Relaxed point defects in CdZnP4 (P41)

Each is one defect in a periodic cell, named by the atoms that it adds and removes. Nearby atoms may have rearranged, and its site needn't be the most stable one. Unless it was free, the lattice is the bulk crystal's, which may come from another functional.

One Cd vacancy (Cd15P64Zn16, net moment 2 μB), relaxed in r2SCAN+rVV10:
95
Lattice="10.3366 0 0 0 10.3366 0 0 0 19.0282" pbc="T T T"
Cd 8.456 3.257 0.897
Cd 3.265 8.437 0.878
Cd 8.433 8.491 0.905
P 6.572 1.549 1.157
P 1.616 1.552 1.154
P 1.494 6.636 1.184
P 6.653 6.674 1.193
P 0.037 2.404 2.343
P 4.999 2.509 2.313
P 2.47 5.04 2.329
P 7.515 0.008 2.446
P 7.563 5.101 2.448
P 5.13 7.617 2.405
P 10.292 7.589 2.395
P 2.365 10.272 2.408
P 0.874 4.148 3.492
P 5.921 4.132 3.502
P 0.788 9.29 3.553
P 5.953 9.329 3.563
Zn 4.221 0.675 3.735
Zn 9.461 0.685 3.743
Zn 4.247 5.841 3.748
Zn 9.481 5.802 3.762
Cd 7.03 3.245 5.602
Cd 1.885 3.263 5.601
Cd 1.879 8.422 5.632
Cd 7.061 8.42 5.62
P 3.673 1.457 5.918
P 8.847 1.457 5.905
P 3.668 6.617 5.917
P 8.852 6.612 5.909
P 7.887 5.109 7.135
P 7.899 10.289 7.14
P 0.05 2.388 7.184
P 5.213 2.382 7.193
P 2.722 5.112 7.152
P 0.043 7.545 7.201
P 5.215 7.55 7.188
P 2.729 10.286 7.152
P 1.026 0.802 8.308
P 6.201 0.797 8.307
P 1.023 5.959 8.317
P 6.197 5.963 8.306
Zn 4.496 4.27 8.526
Zn 9.658 4.262 8.523
Zn 4.499 9.437 8.527
Zn 9.661 9.442 8.526
Cd 1.904 1.883 10.395
Cd 7.078 1.885 10.392
Cd 7.069 7.041 10.4
Cd 1.906 7.053 10.393
P 3.711 3.673 10.683
P 8.882 3.676 10.692
P 3.713 8.839 10.69
P 8.869 8.841 10.684
P 0.05 2.727 11.93
P 5.216 2.727 11.917
P 0.042 7.895 11.915
P 5.209 7.887 11.933
P 2.781 0.046 11.963
P 7.948 0.048 11.964
P 2.776 5.213 11.957
P 7.947 5.21 11.975
P 4.368 1.029 13.079
P 9.53 1.027 13.088
P 4.356 6.182 13.088
P 9.534 6.202 13.086
Zn 0.898 4.507 13.304
Zn 6.056 4.486 13.315
Zn 0.892 9.657 13.299
Zn 6.062 9.665 13.301
Cd 3.287 1.908 15.164
Cd 8.44 1.921 15.17
Cd 3.283 7.064 15.183
Cd 8.445 7.078 15.171
P 1.513 3.72 15.456
P 6.629 3.707 15.479
P 1.482 8.858 15.455
P 6.666 8.887 15.455
P 2.44 0.036 16.664
P 7.603 0.062 16.693
P 10.293 2.796 16.717
P 7.599 5.219 16.69
P 5.127 7.949 16.728
P 10.271 7.959 16.744
P 5.073 2.798 16.768
P 2.456 5.176 16.767
P 9.301 4.372 17.84
P 4.137 9.534 17.832
P 4.123 4.367 17.942
P 9.319 9.57 17.85
Zn 0.719 0.928 18.091
Zn 5.815 0.903 18.057
Zn 0.651 6.076 18.082
Zn 5.849 6.069 18.085
